Relaxed crystal structures

GdVO3 (Pnma), relaxed in r2SCAN:
{"group": "Pnma", "cell": {"a": 5.684, "b": 7.594, "c": 5.325}, "sites": [["Gd", "4c", 0.0658, 0.25, 0.4831], ["V", "4a", 0, 0, 0], ["O", "4c", 0.4621, 0.25, 0.6041], ["O", "8d", 0.1929, 0.5521, 0.6989]]}

V6O13 (C2/m), relaxed in r2SCAN:
{"group": "C2/m", "cell": {"a": 11.865, "b": 3.656, "c": 10.13, "beta": 100.76}, "sites": [["V", "4i", 0.3529, 0, 0.0005], ["V", "4i", 0.4122, 0, 0.3619], ["V", "4i", 0.7103, 0, 0.3628], ["O", "4i", 0.18, 0, 1.001], ["O", "4i", 0.8793, 0, 0.3856], ["O", "4i", 0.2487, 0, 0.4063], ["O", "2b", 0.5, 0, 0], ["O", "4i", 0.3865, 0, 0.1962], ["O", "4i", 0.6766, 0, 0.1982], ["O", "4i", 0.5628, 0, 0.4075]]}

K3V(O2)4 (I-42m), no spin, relaxed in r2SCAN:
{"group": "I-42m", "cell": {"a": 6.703, "c": 7.591}, "sites": [["V", "2a", 0, 0, 0], ["K", "2b", 0, 0, 0.5], ["K", "4d", 0, 0.5, 0.25], ["O", "8i", 0.135, 0.135, 0.1838], ["O", "8i", 0.2043, 0.2043, 0.0134]]}

K3VO4 (I-42m), relaxed in r2SCAN:
{"group": "I-42m", "cell": {"a": 6.516, "c": 6.975}, "sites": [["V", "2a", 0, 0, 0], ["K", "2b", 0, 0, 0.5], ["K", "4d", 0, 0.5, 0.25], ["O", "8i", 0.1526, 0.1526, 0.1416]]}

VO2 (C2/m), relaxed in r2SCAN:
{"group": "C2/m", "cell": {"a": 11.999, "b": 3.655, "c": 6.438, "beta": 106.64}, "sites": [["V", "4i", 0.8073, 0, 0.7295], ["V", "4i", 0.8988, 0, 0.3105], ["O", "4i", 0.8654, 0, 0.9932], ["O", "4i", 0.7307, 0, 0.3417], ["O", "4i", 0.9393, 0, 0.6285], ["O", "4i", 0.6377, 0, 0.7096]]}

V4Mo2O13 (C2/m), relaxed in r2SCAN:
{"group": "C2/m", "cell": {"a": 12.322, "b": 3.798, "c": 9.959, "beta": 100.54}, "sites": [["Mo", "4i", 0.3537, 0, 0.0081], ["V", "4i", 0.4162, 0, 0.3778], ["V", "4i", 0.7208, 0, 0.3703], ["O", "4i", 0.1828, 0, 0.0054], ["O", "4i", 0.8777, 0, 0.3828], ["O", "4i", 0.2539, 0, 0.4114], ["O", "2b", 0.5, 0, 0], ["O", "4i", 0.3843, 0, 0.1953], ["O", "4i", 0.6789, 0, 0.1992], ["O", "4i", 0.5617, 0, 0.4107]]}

VO2 (C2/m), relaxed in r2SCAN:
{"group": "C2/m", "cell": {"a": 9.658, "b": 5.484, "c": 8.038, "beta": 122.57}, "sites": [["V", "2a", 0, 0, 0], ["V", "4i", 0.0819, 0, 0.3908], ["V", "4i", 0.4461, 0, 0.2831], ["O", "4i", 0.2787, 0, 0.525], ["O", "4i", 0.2435, 0, 0.1487], ["O", "8j", 0.0015, 0.2311, 0.181], ["O", "4h", 0, 0.2413, 0.5]]}

V5O12 (P-1), relaxed in r2SCAN:
{"group": "P-1", "cell": {"a": 4.937, "b": 7.019, "c": 6.591, "alpha": 87.2, "beta": 111.18, "gamma": 69.25}, "sites": [["V", "1a", 0, 0, 0], ["V", "2i", 0.387, 0.9065, 0.6556], ["V", "2i", 0.3495, 0.4055, 0.6306], ["O", "2i", 0.0617, 0.9891, 0.7199], ["O", "2i", 0.0521, 0.4666, 0.7014], ["O", "2i", 0.6893, 0.8727, 0.8902], ["O", "2i", 0.6827, 0.2564, 0.8738], ["O", "2i", 0.6489, 0.841, 0.4688], ["O", "2i", 0.589, 0.3568, 0.4018]]}

V3Mo2O12 (P-1), relaxed in r2SCAN:
{"group": "P-1", "cell": {"a": 5.087, "b": 7.226, "c": 6.749, "alpha": 86.34, "beta": 112.33, "gamma": 69.18}, "sites": [["V", "1a", 0, 0, 0], ["Mo", "2i", 0.3865, 0.8988, 0.655], ["V", "2i", 0.3366, 0.4072, 0.6277], ["O", "2i", 0.0508, 0.9894, 0.7129], ["O", "2i", 0.0435, 0.4669, 0.6951], ["O", "2i", 0.6973, 0.866, 0.8996], ["O", "2i", 0.657, 0.2605, 0.8599], ["O", "2i", 0.6535, 0.8422, 0.4747], ["O", "2i", 0.5895, 0.3549, 0.4005]]}

LiV2O4 (C2/m), relaxed in r2SCAN:
{"group": "C2/m", "cell": {"a": 11.998, "b": 3.893, "c": 6.373, "beta": 107.65}, "sites": [["Li", "4i", 0.443, 0, 0.6593], ["V", "4i", 0.7924, 0, 0.7201], ["V", "4i", 0.8884, 0, 0.3062], ["O", "4i", 0.8455, 0, 0.9951], ["O", "4i", 0.7268, 0, 0.3464], ["O", "4i", 0.9393, 0, 0.6428], ["O", "4i", 0.616, 0, 0.681]]}

CuV2O4 (C2/m), relaxed in r2SCAN:
{"group": "C2/m", "cell": {"a": 12.816, "b": 3.864, "c": 6.322, "beta": 108.1}, "sites": [["Cu", "4i", 0.4605, 0, 0.7286], ["V", "4i", 0.7885, 0, 0.7119], ["V", "4i", 0.8932, 0, 0.3012], ["O", "4i", 0.8442, 0, 0.9923], ["O", "4i", 0.7435, 0, 0.355], ["O", "4i", 0.9474, 0, 0.6632], ["O", "4i", 0.6308, 0, 0.6716]]}

LiV2O4 (Cm), relaxed in r2SCAN:
{"group": "Cm", "cell": {"a": 11.937, "b": 3.936, "c": 6.38, "beta": 106.63}, "sites": [["Li", "2a", 0.445, 0, 0.655], ["Li", "2a", 0.6723, 0, 0.0405], ["V", "2a", 0.7927, 0, 0.7221], ["V", "2a", 0.2055, 0, 0.3355], ["V", "2a", 0.8982, 0, 0.31], ["V", "2a", 0.1084, 0, 0.7351], ["O", "2a", 0.8499, 0, 1.0305], ["O", "2a", 0.1491, 0, 0.0326], ["O", "2a", 0.7361, 0, 0.3635], ["O", "2a", 0.2701, 0, 0.681], ["O", "2a", 0.9398, 0, 0.6687], ["O", "2a", 0.0628, 0, 0.3979], ["O", "2a", 0.623, 0, 0.7295], ["O", "2a", 0.3746, 0, 0.3492]]}

TiVO4 (Cm), relaxed in r2SCAN:
{"group": "Cm", "cell": {"a": 12.16, "b": 3.68, "c": 6.512, "beta": 107}, "sites": [["V", "2a", 0.8073, 0, 0.731], ["V", "2a", 0.9012, 0, 0.3111], ["Ti", "2a", 0.1941, 0, 0.2846], ["Ti", "2a", 0.1017, 0, 0.7093], ["O", "2a", 0.8653, 0, 0.9918], ["O", "2a", 0.1329, 0, 0.0035], ["O", "2a", 0.737, 0, 0.3462], ["O", "2a", 0.2713, 0, 0.6587], ["O", "2a", 0.9423, 0, 0.6312], ["O", "2a", 0.0604, 0, 0.3715], ["O", "2a", 0.6435, 0, 0.705], ["O", "2a", 0.3688, 0, 0.2952]]}

Nb3V3O13 (Cm), relaxed in r2SCAN:
{"group": "Cm", "cell": {"a": 12.327, "b": 3.832, "c": 10.468, "beta": 100.6}, "sites": [["V", "2a", 0.346, 0, 0], ["V", "2a", 0.4024, 0, 0.3524], ["V", "2a", 0.2871, 0, 0.6422], ["Nb", "2a", 0.642, 0, -0.0056], ["Nb", "2a", 0.5811, 0, 0.6243], ["Nb", "2a", 0.7099, 0, 0.3663], ["O", "2a", 0.175, 0, -0.0018], ["O", "2a", 0.8103, 0, -0.0033], ["O", "2a", 0.8771, 0, 0.3811], ["O", "2a", 0.1214, 0, 0.6119], ["O", "2a", 0.2456, 0, 0.4001], ["O", "2a", 0.751, 0, 0.5904], ["O", "2a", 0.4938, 0, -0.0024], ["O", "2a", 0.3798, 0, 0.1925], ["O", "2a", 0.6085, 0, 0.801], ["O", "2a", 0.6711, 0, 0.193], ["O", "2a", 0.3185, 0, 0.8001], ["O", "2a", 0.563, 0, 0.4107], ["O", "2a", 0.4285, 0, 0.5839]]}

Nb2V4O13 (Cm), relaxed in r2SCAN:
{"group": "Cm", "cell": {"a": 12.174, "b": 3.75, "c": 10.426, "beta": 100.61}, "sites": [["V", "2a", 0.342, 0, 0], ["V", "2a", 0.4099, 0, 0.3519], ["V", "2a", 0.296, 0, 0.6433], ["V", "2a", 0.6373, 0, 0.9954], ["Nb", "2a", 0.5895, 0, 0.6334], ["Nb", "2a", 0.7114, 0, 0.3585], ["O", "2a", 0.1788, 0, 0.9971], ["O", "2a", 0.8206, 0, 0.9954], ["O", "2a", 0.8839, 0, 0.3802], ["O", "2a", 0.13, 0, 0.6123], ["O", "2a", 0.2523, 0, 0.398], ["O", "2a", 0.7587, 0, 0.5915], ["O", "2a", 0.5015, 0, 0.9978], ["O", "2a", 0.384, 0, 0.1906], ["O", "2a", 0.6142, 0, 0.8077], ["O", "2a", 0.6759, 0, 0.186], ["O", "2a", 0.3254, 0, 0.802], ["O", "2a", 0.5683, 0, 0.4095], ["O", "2a", 0.4351, 0, 0.583]]}

Nb3V3O13 (Cm), relaxed in r2SCAN:
{"group": "Cm", "cell": {"a": 12.157, "b": 3.821, "c": 10.602, "beta": 100.63}, "sites": [["V", "2a", 0.342, 0, 0], ["Nb", "2a", 0.4003, 0, 0.3612], ["V", "2a", 0.286, 0, 0.6508], ["V", "2a", 0.6398, 0, 1.0043], ["Nb", "2a", 0.5837, 0, 0.647], ["Nb", "2a", 0.7035, 0, 0.367], ["O", "2a", 0.1754, 0, 1.0048], ["O", "2a", 0.8071, 0, 1.0012], ["O", "2a", 0.8802, 0, 0.3946], ["O", "2a", 0.1191, 0, 0.6221], ["O", "2a", 0.2363, 0, 0.4091], ["O", "2a", 0.749, 0, 0.6006], ["O", "2a", 0.4934, 0, 1.004], ["O", "2a", 0.3776, 0, 0.1926], ["O", "2a", 0.6055, 0, 0.8153], ["O", "2a", 0.6687, 0, 0.1989], ["O", "2a", 0.3181, 0, 0.8065], ["O", "2a", 0.5595, 0, 0.4181], ["O", "2a", 0.427, 0, 0.5898]]}
